Relaxed structures from a DFT study of the coincidence interface of NiAl(110) with O-terminated α-quartz SiO2(0001)

They can include metastable forms and reference structures, such as a clean host or a free molecule. Learned potentials proposed many of the starting structures, and made any amorphous part.

A slab (Al63Ni63O96Si40), relaxed in r2SCAN with the first 24 atoms held:
262
Lattice="8.5906 0 0 0 20.2483 0 0 0 29.8395" pbc="T T F"
Si 1.661 1.992 22.673
Si 5.957 4.523 22.673
Si 1.661 7.054 22.673
Si 5.957 9.585 22.673
Si 1.661 12.116 22.673
Si 5.957 14.647 22.673
Si 1.661 17.178 22.673
Si 5.957 19.709 22.673
O 1.901 0.489 23.312
O 6.196 3.02 23.312
O 1.901 5.551 23.312
O 6.196 8.082 23.312
O 1.901 10.613 23.312
O 6.196 13.144 23.312
O 1.901 15.675 23.312
O 6.196 18.206 23.312
O 5.451 0.489 23.84
O 1.155 3.02 23.84
O 5.451 5.551 23.84
O 1.155 8.082 23.84
O 5.451 10.613 23.84
O 1.155 13.144 23.84
O 5.451 15.675 23.84
O 1.155 18.206 23.84
Al 1.759 17.187 6.135
Al 4.634 17.203 6.147
Al 7.474 17.196 6.134
Al 1.748 1.039 6.228
Al 4.607 1.03 6.239
Al 7.503 1.027 6.19
Al 7.478 5.087 6.249
Al 1.741 5.084 6.31
Al 4.619 5.07 6.259
Al 1.748 13.108 6.307
Al 4.626 13.107 6.304
Al 7.478 13.101 6.325
Ni 3.213 15.162 6.348
Ni 0.327 19.227 6.303
Ni 3.184 19.238 6.332
Ni 6.058 19.238 6.335
Ni 6.079 3.039 6.43
Ni 0.306 15.157 6.362
Ni 6.049 15.16 6.37
Ni 3.169 3.048 6.458
Ni 0.302 3.055 6.461
Al 1.757 9.108 6.451
Al 4.607 9.121 6.464
Al 7.469 9.123 6.468
Ni 0.305 7.103 6.575
Ni 3.194 7.086 6.563
Ni 6.036 7.112 6.556
Ni 0.336 11.109 6.666
Ni 3.176 11.116 6.656
Ni 6.031 11.113 6.662
Al 1.753 15.172 8.244
Ni 0.313 17.194 8.227
Ni 3.203 17.217 8.23
Al 1.738 19.25 8.218
Al 4.607 19.248 8.249
Al 7.522 19.239 8.223
Ni 6.111 0.982 8.309
Al 4.659 3.005 8.339
Ni 6.053 5.065 8.297
Al 4.633 15.191 8.286
Al 7.48 15.176 8.286
Ni 6.064 17.225 8.272
Ni 0.318 1.028 8.407
Ni 3.133 1.019 8.396
Al 1.737 3.037 8.379
Al 7.446 3.022 8.39
Ni 0.268 5.047 8.381
Ni 3.216 5.031 8.366
Ni 0.317 13.152 8.435
Ni 3.205 13.18 8.396
Ni 6.036 13.175 8.45
Al 1.752 7.074 8.469
Al 4.624 7.093 8.496
Al 7.446 7.104 8.491
Ni 0.336 9.108 8.622
Ni 3.175 9.094 8.643
Al 1.775 11.114 8.589
Al 4.613 11.141 8.591
Al 7.451 11.126 8.564
Ni 6.018 9.111 8.651
Al 4.698 0.964 10.241
Ni 3.149 15.223 10.232
Al 1.757 17.233 10.157
Ni 6.124 19.214 10.185
Ni 3.077 19.289 10.248
Ni 3.306 2.993 10.313
Al 1.76 5 10.323
Al 4.679 5.017 10.306
Ni 0.339 15.199 10.292
Ni 6.105 15.255 10.301
Al 4.598 17.206 10.252
Al 7.546 17.23 10.261
Ni 0.34 19.255 10.266
Al 7.495 0.992 10.444
Ni 0.21 3.051 10.379
Al 7.39 5.043 10.369
Ni 0.284 7.015 10.426
Al 1.804 13.179 10.372
Al 7.463 13.205 10.433
Al 1.638 1.077 10.498
Ni 3.19 7.026 10.469
Al 4.595 13.264 10.469
Ni 6.059 2.937 10.628
Ni 6.033 7.1 10.648
Al 7.493 9.097 10.608
Ni 0.267 11.148 10.559
Al 1.749 9.02 10.713
Al 4.567 9.098 10.667
Ni 3.269 11.15 10.664
Ni 6.011 11.186 10.699
Ni 3.302 1.006 12.089
Ni 0.322 4.968 12.132
Ni 3.225 5.031 12.128
Ni 3.052 17.333 12.104
Ni 6.11 17.305 12.088
Ni 0.484 17.367 12.107
Al 4.568 19.18 12.097
Ni 1.836 3.024 12.203
Ni 4.589 15.386 12.235
Ni 5.935 0.797 12.331
Ni 5.953 4.963 12.325
Ni 0.4 13.339 12.253
Ni 6.043 13.397 12.292
Al 1.817 15.339 12.344
Ni 3.141 13.29 12.371
Ni 1.67 6.978 12.498
Ni 6.072 9.153 12.464
Al 1.716 11.27 12.45
Al 7.755 19.376 12.502
Ni 0.23 9.243 12.566
Al 7.541 15.368 12.6
Al 4.517 2.999 12.697
Al 7.584 3.03 12.694
Al 4.422 7.091 12.676
Ni 3.178 9.293 12.679
Al 7.48 11.379 12.736
Al 7.647 6.969 12.777
Al 4.66 11.287 12.939
Al 1.907 19.384 13.095
Ni 5.946 18.896 13.893
O 0.369 20.072 13.899
Al 1.809 4.774 14.006
O 7.605 2.033 14.158
Al 4.335 0.6 14.28
O 2.92 13.648 14.424
Al 5.376 15.914 14.364
O 7.216 15.883 14.431
Al 5.733 5.587 14.53
Al 1.436 8.189 14.483
O 7.564 11.675 14.483
Al 1.17 13.268 14.5
O 4.516 2.379 14.631
O 4.718 7.071 14.6
O 4.87 11.99 14.578
O 3 19.495 14.63
O 7.318 6.51 14.731
O 3 8.988 14.765
O 0.346 9.504 14.8
Si 8.388 0.929 15.039
O 3.185 4.643 15.073
O 4.965 17.51 15.074
O 0.535 4.607 15.177
Si 4.112 13.137 15.387
O 0.708 14.631 15.394
Si 8.368 10.805 15.546
Si 4.164 8.256 15.612
Si 4.031 3.491 15.74
Si 8.271 15.772 15.717
Si 3.88 18.559 15.671
Si 8.425 5.883 15.772
O 5.05 14.544 15.785
O 1.003 1.636 15.878
O 1.038 11.924 15.893
O 0.988 7.098 16.017
O 5.321 9.273 16.034
O 7.398 0.104 16.087
O 5.432 4.465 16.053
O 0.462 17.143 16.1
O 4.842 19.901 16.053
O 2.963 17.842 16.722
O 3.412 12.644 16.761
O 3.297 2.646 16.878
O 3.432 7.543 16.869
O 7.588 10.358 16.868
O 7.326 15.342 16.935
O 7.615 5.493 17.096
Si 6.186 19.944 17.118
Si 1.802 2.035 17.268
Si 1.963 12.178 17.326
Si 5.875 14.796 17.317
Si 1.539 17.319 17.333
Si 1.976 7.143 17.444
Si 6.183 9.693 17.371
Si 6.242 4.776 17.546
O 6.212 18.47 17.765
O 2.011 0.65 18.034
O 1.901 5.654 17.976
O 1.986 10.733 17.981
O 5.967 13.353 17.96
O 1.81 15.889 17.988
O 1.077 3.179 18.137
O 6.391 8.308 18.149
O 5.193 16.007 18.106
O 5.814 0.837 18.151
O 6.36 3.334 18.159
O 5.412 10.803 18.225
O 1.269 13.323 18.186
O 5.377 5.852 18.321
O 1.309 8.262 18.344
O 1.031 18.461 18.316
Si 5.709 17.356 18.926
Si 5.824 2.133 19.142
Si 1.391 4.508 19.054
Si 1.456 9.69 19.136
Si 5.651 12.176 19.074
Si 1.435 14.711 19.062
Si 1.397 19.831 19.119
Si 5.733 7.218 19.176
O 4.382 17.899 19.626
O 8.578 0.119 19.654
O 4.362 2.476 19.677
O 0.026 5.007 19.722
O 4.31 7.709 19.706
O 0.028 10.145 19.673
O 0.04 15.083 19.738
O 4.267 12.567 19.757
O 6.934 17.03 19.9
O 2.592 4.304 20.074
O 6.898 12.04 20.059
O 2.638 14.553 20.091
O 6.859 6.894 20.243
O 2.522 19.616 20.219
O 6.871 1.961 20.308
O 2.567 9.575 20.259
Si 7.992 16.147 20.819
Si 7.999 0.978 20.93
Si 3.725 3.435 20.867
Si 8.019 5.975 20.92
Si 3.685 8.609 20.936
Si 7.986 11.109 20.857
Si 3.697 13.609 20.892
Si 3.695 18.706 20.89
O 0.595 1.918 21.431
O 4.886 4.41 21.4
O 0.602 6.943 21.409
O 4.867 9.544 21.446
O 0.577 12.035 21.416
O 4.884 14.539 21.413
O 0.562 17.089 21.407
O 4.851 19.66 21.451
O 7.295 10.169 21.935
O 7.261 15.285 21.935
O 3.031 17.696 21.928
O 3.039 2.525 21.971
O 7.353 5.039 22.013
O 3.029 7.616 21.984
O 3.008 12.714 22.003
O 7.34 20.23 21.975

A slab (Al66Ni66O96Si40), relaxed in r2SCAN with the first 24 atoms held:
268
Lattice="8.5906 0 0 0 20.2483 0 0 0 29.8395" pbc="T T F"
Si 1.661 1.992 22.673
Si 5.957 4.523 22.673
Si 1.661 7.054 22.673
Si 5.957 9.585 22.673
Si 1.661 12.116 22.673
Si 5.957 14.647 22.673
Si 1.661 17.178 22.673
Si 5.957 19.709 22.673
O 1.901 0.489 23.312
O 6.196 3.02 23.312
O 1.901 5.551 23.312
O 6.196 8.082 23.312
O 1.901 10.613 23.312
O 6.196 13.144 23.312
O 1.901 15.675 23.312
O 6.196 18.206 23.312
O 5.451 0.489 23.84
O 1.155 3.02 23.84
O 5.451 5.551 23.84
O 1.155 8.082 23.84
O 5.451 10.613 23.84
O 1.155 13.144 23.84
O 5.451 15.675 23.84
O 1.155 18.206 23.84
Al 0.393 18.294 5.306
Al 3.242 18.281 5.31
Al 6.096 18.293 5.332
Al 0.377 14.189 5.381
Al 3.242 14.188 5.379
Al 6.109 14.195 5.378
Al 0.401 2.115 5.523
Al 3.251 2.118 5.527
Al 6.109 2.118 5.544
Al 0.382 10.147 5.514
Al 6.12 10.145 5.503
Al 3.26 10.151 5.502
Ni 1.802 16.242 5.474
Ni 4.67 16.238 5.47
Ni 7.542 16.249 5.478
Ni 1.832 0.074 5.558
Ni 4.658 0.072 5.571
Ni 7.551 0.08 5.565
Al 0.388 6.108 5.58
Al 3.256 6.11 5.576
Al 6.13 6.102 5.577
Ni 4.686 12.178 5.64
Ni 1.83 8.135 5.724
Ni 4.69 8.131 5.711
Ni 7.55 8.128 5.729
Ni 1.815 12.171 5.656
Ni 7.54 12.177 5.654
Ni 1.819 4.109 5.812
Ni 4.681 4.105 5.805
Ni 7.564 4.099 5.817
Al 0.378 16.238 7.392
Al 3.231 16.232 7.377
Al 6.097 16.246 7.385
Ni 1.826 18.262 7.434
Ni 4.629 18.262 7.425
Ni 7.566 18.267 7.377
Al 0.395 0.061 7.463
Al 3.257 0.057 7.49
Al 6.1 0.066 7.459
Ni 1.805 14.207 7.497
Ni 4.68 14.229 7.508
Ni 7.526 14.229 7.511
Al 0.39 8.146 7.629
Al 3.278 8.148 7.626
Al 6.116 8.136 7.631
Ni 1.836 10.174 7.632
Ni 4.703 10.176 7.638
Ni 7.525 10.16 7.647
Al 0.374 12.181 7.562
Al 3.26 12.192 7.555
Al 6.11 12.194 7.565
Ni 1.834 2.078 7.709
Ni 4.644 2.08 7.716
Ni 7.579 2.072 7.669
Al 0.407 4.087 7.737
Al 3.251 4.095 7.721
Al 6.111 4.086 7.715
Ni 1.823 6.13 7.708
Ni 4.698 6.114 7.686
Ni 7.557 6.108 7.731
Al 6.12 18.259 9.306
Ni 1.824 0.013 9.4
Ni 7.505 0.033 9.431
Ni 1.796 16.222 9.368
Ni 7.53 16.239 9.403
Ni 4.634 16.278 9.379
Al 0.404 18.285 9.411
Ni 4.734 0.049 9.493
Al 0.35 14.215 9.502
Al 6.089 14.239 9.531
Al 3.253 14.262 9.505
Al 3.174 18.261 9.516
Al 6.132 2.064 9.644
Ni 7.53 8.14 9.639
Ni 1.851 8.173 9.602
Al 0.37 10.176 9.625
Ni 1.829 12.183 9.56
Ni 4.682 12.202 9.594
Ni 7.525 12.178 9.608
Ni 7.559 4.096 9.741
Al 0.41 6.116 9.742
Al 3.28 6.12 9.68
Al 6.11 6.102 9.711
Ni 4.723 8.147 9.677
Al 3.308 10.178 9.654
Al 6.117 10.188 9.687
Al 0.427 2.018 9.774
Ni 1.855 4.072 9.755
Ni 4.645 4.06 9.762
Al 3.193 2.005 9.865
Ni 7.515 18.222 11.198
Ni 4.745 18.329 11.191
Ni 0.374 0.081 11.367
Ni 1.816 14.184 11.383
Ni 3.247 0.054 11.467
Ni 1.827 10.215 11.524
Ni 4.617 14.227 11.457
Ni 7.515 14.307 11.455
Al 0.479 16.277 11.487
Ni 3.144 16.302 11.544
Al 5.891 16.256 11.477
Ni 1.709 18.371 11.494
Ni 4.809 2.058 11.634
Ni 7.479 2.123 11.627
Ni 1.963 6.078 11.602
Al 0.493 8.113 11.623
Al 6.182 20.206 11.632
Ni 4.673 6.061 11.689
Ni 7.487 6.211 11.687
Al 3.286 8.164 11.713
Al 6.093 8.24 11.734
Ni 7.595 10.187 11.655
Al 3.225 12.21 11.691
Al 0.404 12.263 11.662
Al 6.118 12.291 11.674
Al 6.106 4.128 11.786
Al 0.396 4.154 11.794
Ni 4.765 10.273 11.764
Ni 1.695 2.115 12.031
Al 3.274 4.037 12.405
Ni 7.392 16.948 13.072
Al 3.555 18.005 13.097
Ni 7.942 19.277 13.178
Al 1.788 20.232 13.392
Ni 7.724 8.27 13.472
Al 2.166 15.024 13.483
Al 6.109 1.887 13.658
Al 1.653 9.663 13.708
Al 5.78 6.389 13.799
Al 1.277 3.138 14.309
Al 5.374 10.815 14.297
O 3.029 3.755 14.354
O 3.045 19.26 14.384
O 3.627 14.694 14.493
O 7.557 1.989 14.603
O 0.422 4.592 14.641
O 7.341 6.646 14.585
O 3.049 9.294 14.612
O 0.881 15.084 14.646
Al 5.232 15.713 14.629
O 4.451 17.322 14.647
O 0.457 20.05 14.601
O 0.235 9.633 14.697
O 6.952 11.442 14.699
O 4.37 12.17 14.708
O 6.968 16.132 14.737
O 4.871 1.971 14.833
O 4.66 7.188 14.794
Si 8.335 0.938 15.517
Si 4.129 3.219 15.485
Si 8.387 5.785 15.516
Si 4.012 13.451 15.549
Si 3.976 8.389 15.557
Si 8.15 10.842 15.579
Si 8.367 15.778 15.573
Si 3.879 18.559 15.631
O 1.029 1.995 15.902
O 5.154 4.424 15.881
O 5.174 9.576 15.866
O 0.903 6.85 16.024
O 0.687 11.944 15.987
O 5.304 14.458 16.042
O 5.056 19.499 16.135
O 0.427 17.134 16.181
O 7.487 0.231 16.669
O 7.534 5.154 16.734
O 2.976 13.074 16.686
O 2.95 17.875 16.711
O 3.314 2.715 16.783
O 7.78 14.854 16.767
O 3.226 7.842 16.855
O 7.536 10.163 16.909
Si 6.094 4.625 17.248
Si 1.805 7.2 17.346
Si 6.068 9.675 17.339
Si 1.657 12.272 17.279
Si 6.123 19.856 17.344
Si 1.92 2.163 17.365
Si 6.322 14.64 17.42
Si 1.551 17.316 17.359
O 1.927 0.677 17.942
O 6.225 3.179 17.928
O 6.081 8.193 17.899
O 1.978 10.853 17.959
O 1.846 15.869 17.986
O 2.02 5.799 18.093
O 6.21 13.224 18.093
O 5.724 15.937 18.143
O 6.407 18.452 18.055
O 1.217 3.277 18.248
O 5.423 5.704 18.221
O 1.114 8.343 18.23
O 5.473 0.711 18.287
O 5.364 10.768 18.268
O 1.043 13.331 18.307
O 1.048 18.455 18.348
Si 1.45 9.72 19.042
Si 5.714 2.125 19.073
Si 1.451 4.662 19.115
Si 5.676 7.086 19.05
Si 1.369 14.732 19.081
Si 5.817 17.31 19.072
Si 1.415 19.848 19.101
Si 5.654 12.111 19.162
O 4.364 17.737 19.605
O 0.037 0.135 19.696
O 4.296 2.583 19.662
O 0.021 5.081 19.686
O 4.308 7.549 19.726
O 0.065 10.187 19.696
O 4.257 12.638 19.715
O 8.563 15.215 19.703
O 6.884 6.961 20.085
O 2.623 9.497 20.101
O 2.562 14.559 20.129
O 2.621 19.631 20.115
O 6.852 1.972 20.178
O 2.554 4.428 20.233
O 6.803 11.925 20.236
O 6.858 17.097 20.245
Si 3.719 18.655 20.835
Si 7.969 1.034 20.902
Si 3.694 3.487 20.9
Si 7.984 6.04 20.863
Si 3.704 8.554 20.873
Si 8.004 11.059 20.917
Si 3.674 13.635 20.886
Si 7.988 16.15 20.925
O 4.869 4.427 21.439
O 0.569 6.97 21.431
O 4.887 9.496 21.415
O 4.877 14.559 21.412
O 0.572 17.096 21.441
O 4.885 19.584 21.417
O 0.555 1.964 21.455
O 0.554 12.047 21.452
O 3.011 17.711 21.906
O 7.304 0.051 21.962
O 3.04 2.51 21.973
O 7.298 5.107 21.957
O 3.009 7.647 21.981
O 7.356 10.091 22.002
O 3.011 12.709 21.992
O 7.335 15.189 22.006

A slab (Al67Ni67O96Si40), relaxed in r2SCAN with the first 24 atoms held:
270
Lattice="8.5906 0 0 0 20.2483 0 0 0 29.8395" pbc="T T F"
Si 1.661 1.992 22.673
Si 5.957 4.523 22.673
Si 1.661 7.054 22.673
Si 5.957 9.585 22.673
Si 1.661 12.116 22.673
Si 5.957 14.647 22.673
Si 1.661 17.178 22.673
Si 5.957 19.709 22.673
O 1.901 0.489 23.312
O 6.196 3.02 23.312
O 1.901 5.551 23.312
O 6.196 8.082 23.312
O 1.901 10.613 23.312
O 6.196 13.144 23.312
O 1.901 15.675 23.312
O 6.196 18.206 23.312
O 5.451 0.489 23.84
O 1.155 3.02 23.84
O 5.451 5.551 23.84
O 1.155 8.082 23.84
O 5.451 10.613 23.84
O 1.155 13.144 23.84
O 5.451 15.675 23.84
O 1.155 18.206 23.84
Al 0.4 14.181 5.289
Al 3.28 14.171 5.276
Al 6.142 14.174 5.289
Al 0.432 18.262 5.322
Al 3.28 18.253 5.325
Al 6.116 18.266 5.346
Al 0.414 10.104 5.396
Al 3.275 10.107 5.387
Al 6.149 10.103 5.386
Ni 1.842 16.221 5.446
Ni 4.714 16.211 5.442
Al 0.428 2.057 5.476
Al 3.276 2.066 5.501
Al 6.138 2.064 5.509
Al 0.413 6.07 5.499
Al 3.281 6.069 5.497
Al 6.149 6.065 5.498
Ni 1.837 12.15 5.503
Ni 4.712 12.14 5.495
Ni 7.575 12.144 5.507
Ni 7.561 16.228 5.467
Ni 1.88 0.028 5.578
Ni 4.681 0.034 5.603
Ni 7.567 0.031 5.562
Ni 1.853 8.092 5.636
Ni 4.71 8.091 5.626
Ni 7.576 8.092 5.642
Ni 1.843 4.062 5.728
Ni 4.701 4.059 5.73
Ni 7.593 4.055 5.724
Al 3.286 16.203 7.34
Al 0.412 0.005 7.44
Al 0.412 12.15 7.416
Al 3.273 12.156 7.406
Al 6.142 12.161 7.414
Ni 1.845 14.18 7.373
Ni 4.711 14.18 7.401
Ni 7.556 14.196 7.422
Al 0.415 16.209 7.362
Al 6.115 16.216 7.381
Ni 7.588 18.213 7.399
Al 3.289 0.024 7.539
Al 6.136 0.02 7.477
Al 0.42 8.108 7.548
Al 3.294 8.112 7.548
Al 6.134 8.107 7.542
Ni 1.85 10.14 7.52
Ni 7.565 10.127 7.531
Ni 4.722 10.153 7.497
Ni 1.883 18.225 7.482
Ni 4.653 18.235 7.48
Ni 7.62 2.036 7.62
Al 0.421 4.064 7.646
Al 3.269 4.053 7.645
Al 6.151 4.055 7.623
Ni 1.849 6.093 7.631
Ni 4.714 6.08 7.615
Ni 7.577 6.082 7.639
Ni 1.835 2.036 7.663
Ni 4.688 2.039 7.67
Ni 1.872 16.188 9.298
Al 6.178 18.217 9.348
Ni 1.851 12.152 9.447
Ni 4.691 12.186 9.421
Ni 7.576 12.157 9.422
Al 0.416 14.18 9.381
Al 3.276 14.219 9.38
Al 6.105 14.225 9.422
Ni 7.566 16.188 9.404
Ni 4.643 16.263 9.409
Al 0.423 18.227 9.431
Ni 1.766 20.227 9.386
Ni 7.568 20.245 9.433
Ni 4.818 0.019 9.55
Ni 7.55 8.114 9.548
Al 0.395 10.144 9.537
Al 3.32 10.154 9.513
Al 6.145 10.171 9.549
Al 6.207 2.033 9.594
Ni 4.709 4.024 9.65
Al 3.294 6.084 9.619
Al 6.121 6.091 9.633
Ni 1.871 8.126 9.559
Ni 4.739 8.127 9.595
Ni 1.837 4.063 9.668
Ni 7.585 4.092 9.656
Al 0.431 6.111 9.678
Al 3.198 18.262 9.653
Al 3.21 1.938 9.765
Al 0.441 2.02 9.767
Ni 1.872 14.184 11.296
Ni 4.581 14.275 11.339
Ni 7.604 14.287 11.321
Ni 7.591 18.084 11.302
Ni 4.892 18.346 11.284
Ni 3.176 0.017 11.421
Ni 0.376 0.136 11.395
Ni 1.878 10.179 11.437
Al 6.108 12.318 11.394
Al 0.534 16.228 11.395
Ni 4.87 1.949 11.526
Al 0.469 12.224 11.543
Al 6.008 16.184 11.49
Ni 3.119 16.35 11.532
Ni 7.481 6.214 11.606
Al 0.463 8.125 11.582
Al 3.304 8.192 11.595
Al 6.131 8.267 11.61
Ni 7.588 10.217 11.57
Ni 4.754 10.269 11.599
Al 3.26 12.201 11.558
Ni 1.579 18.39 11.608
Ni 7.49 2.153 11.652
Al 3.275 3.93 11.651
Al 6.128 4.113 11.694
Al 0.383 4.199 11.743
Ni 4.668 6.004 11.702
Ni 1.993 6.127 11.665
Al 6.335 20.166 11.718
Ni 1.671 2.189 12.092
Al 3.5 18.121 13.073
Ni 7.484 12.8 13.162
Ni 6.221 17.735 13.242
Ni 8.111 19.221 13.225
Al 1.828 0.148 13.434
Ni 7.645 8.398 13.441
Al 2.117 15.087 13.42
Al 5.925 2.013 13.65
Al 1.673 9.656 13.643
Al 3.21 5.844 13.706
Al 5.897 6.595 13.662
Al 5.521 11.188 13.752
Al 1.31 3.331 14.292
O 0.712 15.244 14.436
O 3.061 19.397 14.395
O 3.532 14.733 14.488
O 0.227 4.654 14.58
O 4.364 6.982 14.634
O 0.205 9.705 14.584
O 7.02 11.62 14.643
O 4.416 12.213 14.612
Al 5.15 15.773 14.591
O 0.473 20.168 14.607
O 7.299 1.934 14.672
O 4.587 2.317 14.674
O 2.935 9.184 14.686
O 6.835 16.395 14.702
O 4.37 17.397 14.669
O 2.89 4.333 14.756
O 7.236 6.803 14.756
Si 8.256 15.948 15.437
Si 8.265 1.006 15.519
Si 8.31 5.843 15.543
Si 8.167 10.87 15.537
Si 4.001 13.464 15.479
Si 4.034 3.454 15.633
Si 3.926 8.319 15.576
Si 3.849 18.666 15.646
O 0.92 2.122 15.903
O 5.196 9.272 15.933
O 0.948 6.813 15.987
O 0.704 11.95 15.967
O 5.28 14.486 15.965
O 5.152 4.518 16.077
O 0.422 17.216 16.112
O 5.059 19.58 16.133
O 3.011 13.026 16.632
O 7.735 14.942 16.612
O 7.516 0.232 16.705
O 2.909 17.994 16.723
O 3.24 2.75 16.841
O 7.572 5.195 16.822
O 7.487 10.165 16.798
O 3.267 7.655 16.867
Si 6.062 9.61 17.324
Si 1.681 12.275 17.257
Si 6.317 14.669 17.336
Si 1.515 17.363 17.323
Si 1.824 2.185 17.37
Si 6.154 4.661 17.39
Si 1.799 7.147 17.359
Si 6.136 19.878 17.358
O 1.856 0.676 17.89
O 1.83 15.906 17.923
O 6.285 3.192 18.009
O 1.977 10.86 17.951
O 6.238 13.241 18.002
O 6.384 18.452 18.034
O 1.951 5.75 18.115
O 6.24 8.221 18.07
O 5.712 15.937 18.105
O 1.146 8.348 18.188
O 5.369 10.78 18.182
O 1.064 13.368 18.243
O 5.489 0.728 18.311
O 1.134 3.246 18.325
O 5.5 5.726 18.377
O 0.988 18.453 18.356
Si 1.448 9.722 19.028
Si 1.389 14.764 19.032
Si 5.718 2.129 19.12
Si 5.675 12.122 19.078
Si 5.81 17.301 19.051
Si 1.388 19.851 19.081
Si 1.388 4.638 19.167
Si 5.711 7.131 19.169
O 4.364 17.73 19.601
O 0.026 0.148 19.704
O 4.29 2.606 19.667
O 8.552 5.095 19.717
O 4.293 7.596 19.73
O 0.054 10.177 19.664
O 4.291 12.659 19.662
O 8.588 15.223 19.68
O 2.598 9.512 20.111
O 2.597 14.575 20.061
O 2.628 19.637 20.061
O 6.821 11.93 20.157
O 6.864 17.081 20.211
O 6.825 1.963 20.251
O 2.517 4.425 20.264
O 6.844 6.998 20.277
Si 3.685 13.634 20.845
Si 3.716 18.665 20.816
Si 7.969 1.028 20.928
Si 3.686 3.5 20.913
Si 7.977 6.041 20.932
Si 3.686 8.582 20.889
Si 7.995 11.061 20.885
Si 7.992 16.142 20.907
O 4.871 4.443 21.434
O 0.588 6.969 21.429
O 4.867 9.521 21.43
O 4.873 14.552 21.413
O 0.564 17.09 21.445
O 4.886 19.588 21.408
O 0.559 1.968 21.456
O 0.544 12.032 21.451
O 2.989 12.706 21.934
O 2.995 17.732 21.889
O 7.322 0.031 21.983
O 3.046 2.513 21.984
O 7.337 5.076 22.019
O 3.009 7.657 21.991
O 7.336 10.098 21.968
O 7.329 15.179 21.981
